Relaxed surfaces of PtGeTe (P213)

Miller indices refer to the conventional cell with roughly a = 6.3 Å. A slab's termination, or an adsorbate's site, needn't be the most stable one. Unless it was free, the lattice is the bulk crystal's, which may come from another functional.

A (100) slab with Ge2Te4 beyond the crystal's formula (Ge8Pt6Te10), relaxed in r2SCAN+rVV10:
24
Lattice="6.2717 0 0 0 6.2717 0 0 0 28.3504" pbc="T T F"
Te 0.296 6.093 7.982
Te 3.914 5.489 8.53
Ge 5.041 3.003 8.824
Te 2.453 2.342 10.111
Ge 0.924 5.407 10.448
Pt 6.222 3.24 11.001
Pt 3.174 6.201 11.096
Te 5.593 0.78 11.77
Ge 3.917 3.877 11.786
Ge 2.497 0.783 13.394
Te 0.907 3.899 13.453
Pt 3.347 3.042 14.113
Pt 0.211 0.094 14.237
Te 4.043 5.509 14.898
Ge 5.633 2.352 14.956
Te 2.457 2.355 16.581
Ge 0.781 5.531 16.564
Pt 0.038 3.206 17.255
Pt 3.086 6.168 17.35
Ge 4.06 4.001 17.903
Te 5.589 0.794 18.239
Ge 1.906 0.133 19.527
Te 0.778 3.918 19.82
Te 3.432 3.314 20.368

A (100) slab with Ge2Te8 beyond the crystal's formula (Ge14Pt12Te20), relaxed in r2SCAN+rVV10:
46
Lattice="8.8695 0 0 0 8.8695 0 0 0 28.3504" pbc="T T F"
Te 4.408 3.98 7.978
Te 6.993 1.462 8.534
Te 2.162 5.543 8.535
Ge 1.76 2.811 8.623
Te 7.221 7.58 8.587
Te 3.403 8.805 10.092
Te 7.78 4.415 10.176
Ge 4.457 3.165 10.5
Ge 0.07 7.594 10.625
Pt 2.264 2.273 10.999
Pt 6.585 2.183 11.136
Pt 2.193 6.575 11.101
Pt 6.712 6.746 11.133
Te 0.038 1.078 11.753
Ge 1.09 4.362 11.762
Te 4.472 5.483 11.761
Ge 5.484 8.85 11.798
Ge 6.712 3.253 13.409
Ge 2.304 7.72 13.384
Te 3.366 2.149 13.482
Te 7.786 6.584 13.494
Pt 0.052 4.239 14.11
Pt 4.484 8.699 14.125
Pt 0.185 8.821 14.23
Pt 4.616 4.381 14.271
Te 6.728 1.068 14.891
Te 2.28 5.517 14.867
Ge 1.185 2.13 14.974
Ge 5.581 6.592 14.969
Ge 4.501 3.336 16.603
Te 7.795 4.392 16.596
Ge 0.028 7.828 16.57
Te 3.385 8.832 16.624
Pt 2.125 6.591 17.233
Pt 6.693 6.717 17.222
Pt 2.291 2.241 17.278
Pt 6.597 2.168 17.366
Ge 1.275 4.365 17.737
Ge 5.709 8.843 17.871
Te 4.459 5.521 18.186
Te 0.063 1.03 18.282
Ge 6.059 2.683 19.741
Te 3.33 2.267 19.838
Te 1.291 6.076 19.78
Te 7.408 6.304 19.826
Te 4.91 0.027 20.396

A (100) slab with Te6 beyond the crystal's formula (Ge12Pt12Te18), relaxed in r2SCAN+rVV10:
42
Lattice="6.2717 0 0 0 12.5433 0 0 0 28.3504" pbc="T T F"
Te 5.678 2.632 8.511
Te 4.151 0.36 8.567
Te 4.786 7.427 9.015
Te 2.394 3.973 10.107
Te 2.283 10.151 10.113
Ge 5.377 11.61 10.522
Ge 5.495 5.481 10.613
Pt 3.211 0.066 11.092
Pt 6.22 3.241 11.113
Pt 3.297 6.374 11.137
Pt 6.137 9.397 11.125
Te 0.745 0.802 11.669
Ge 3.852 2.443 11.78
Ge 3.829 8.717 11.802
Te 0.848 7.069 11.861
Ge 0.832 3.92 13.393
Ge 0.784 10.185 13.36
Te 3.918 5.509 13.526
Te 3.884 11.784 13.461
Pt 3.013 9.326 14.102
Pt 3.066 3.069 14.152
Pt 0.102 12.478 14.184
Pt 0.118 6.191 14.311
Ge 2.334 0.798 14.949
Te 5.55 2.385 14.886
Te 5.491 8.637 14.878
Ge 2.349 7.036 15.044
Te 2.297 10.198 16.532
Ge 5.587 11.86 16.514
Te 2.407 3.947 16.691
Ge 5.575 5.573 16.652
Pt 3.275 -0.001 17.187
Pt 6.117 9.525 17.24
Pt 6.216 3.191 17.28
Pt 3.211 6.374 17.321
Ge 4.042 2.201 17.812
Ge 3.928 8.624 17.802
Te 0.871 0.734 18.204
Te 0.755 7.127 18.314
Te 4.643 10.611 19.349
Te 5.258 3.447 19.802
Te 3.728 5.714 19.91

A (100) slab with Ge2Te6 beyond the crystal's formula (Ge14Pt12Te18), relaxed in r2SCAN+rVV10:
44
Lattice="8.8695 0 0 0 8.8695 0 0 0 28.3504" pbc="T T F"
Te 4.493 4.291 8.01
Te 2.11 5.56 8.526
Ge 1.117 3.036 8.876
Te 6.979 8.628 8.996
Te 3.323 0.02 10.087
Te 7.729 4.379 10.086
Ge 4.425 3.196 10.399
Ge 0.01 7.759 10.576
Pt 2.211 2.363 11.008
Pt 6.54 2.147 11.127
Pt 2.129 6.655 11.067
Pt 6.658 6.888 11.119
Ge 1.032 4.456 11.737
Te 4.437 5.539 11.728
Ge 5.368 0.054 11.826
Te 0.022 1.146 11.852
Ge 6.663 3.3 13.379
Ge 2.257 7.75 13.384
Te 3.327 2.202 13.478
Te 7.746 6.635 13.473
Pt 0.007 4.279 14.061
Pt 4.422 8.739 14.168
Pt 0.151 0.007 14.257
Pt 4.566 4.429 14.257
Te 6.672 1.109 14.9
Te 2.229 5.556 14.887
Ge 1.152 2.185 14.999
Ge 5.531 6.629 14.972
Te 7.722 4.412 16.48
Ge 4.405 3.402 16.608
Ge 8.818 7.931 16.578
Te 3.327 8.862 16.673
Pt 6.712 6.756 17.223
Pt 6.504 2.229 17.347
Pt 2.211 2.306 17.316
Pt 1.986 6.636 17.26
Ge 1.099 4.418 17.779
Ge 5.679 0.008 17.97
Te 8.841 1.122 18.306
Te 4.488 5.567 18.259
Te 0.244 6.299 19.378
Ge 5.844 3.324 19.484
Te 3.322 2.328 19.844
Te 4.611 8.826 20.374

A (100) slab with Te2 beyond the crystal's formula (Ge8Pt8Te10), relaxed in r2SCAN+rVV10:
26
Lattice="6.2717 0 0 0 6.2717 0 0 0 28.3921" pbc="T T F"
Te 4.239 1.498 7.402
Te 0.8 3.896 8.552
Ge 2.283 0.759 8.973
Pt 3.243 2.944 9.537
Pt 0.026 0.046 9.57
Ge 5.592 2.369 10.21
Te 3.915 5.402 10.229
Ge 0.756 5.401 11.838
Te 2.364 2.3 11.901
Pt 6.183 3.157 12.554
Pt 3.044 6.099 12.694
Te 5.492 0.699 13.367
Ge 3.907 3.833 13.411
Ge 2.365 0.697 14.982
Te 0.78 3.835 15.025
Pt 3.228 2.963 15.698
Pt 0.088 0.021 15.839
Te 3.908 5.436 16.491
Ge 5.516 2.265 16.554
Te 2.356 2.266 18.163
Ge 0.68 5.505 18.182
Pt 6.246 3.182 18.822
Pt 3.029 6.08 18.855
Ge 3.989 3.895 19.419
Te 5.472 0.76 19.84
Te 2.033 4.634 20.99

A (100) slab with Ge4Te6 beyond the crystal's formula (Ge16Pt12Te18), relaxed in r2SCAN+rVV10:
46
Lattice="6.2717 0 0 0 12.5433 0 0 0 28.3504" pbc="T T F"
Te 5.759 11.988 7.974
Te 5.532 2.311 8.497
Ge 3.255 0.83 8.627
Te 5.556 8.685 8.607
Ge 3.041 7.713 8.823
Te 2.295 3.915 10.065
Te 2.276 10.133 10.169
Ge 5.374 11.641 10.532
Ge 5.27 5.339 10.804
Pt 3.207 0.062 11.006
Pt 3.145 6.385 10.959
Pt 6.169 3.143 11.081
Pt 6.155 9.439 11.187
Te 0.761 0.741 11.75
Ge 3.823 2.382 11.718
Te 0.746 7.028 11.785
Ge 3.836 8.667 11.812
Ge 0.803 3.818 13.382
Ge 0.774 10.131 13.443
Te 3.922 5.399 13.466
Te 3.882 11.687 13.478
Pt 3.049 2.969 14.081
Pt 3.008 9.25 14.136
Pt 0.093 12.394 14.245
Pt 0.11 6.098 14.281
Ge 2.351 0.703 14.949
Te 5.516 2.288 14.86
Te 5.483 8.531 14.939
Ge 2.332 6.975 14.971
Te 2.376 3.87 16.582
Ge 5.59 5.515 16.637
Te 2.385 10.174 16.633
Ge 5.558 11.813 16.576
Pt 3.24 0.045 17.218
Pt 3.244 6.272 17.247
Pt 6.199 3.202 17.334
Pt 6.258 9.529 17.448
Ge 4.138 8.47 17.576
Ge 4.033 2.247 17.83
Te 0.85 0.745 18.217
Te 0.851 7.041 18.289
Ge 0.084 10.878 19.569
Ge 6.164 3.983 19.713
Te 3.885 5.468 19.838
Te 3.846 11.856 19.805
Te 3.657 2.606 20.386
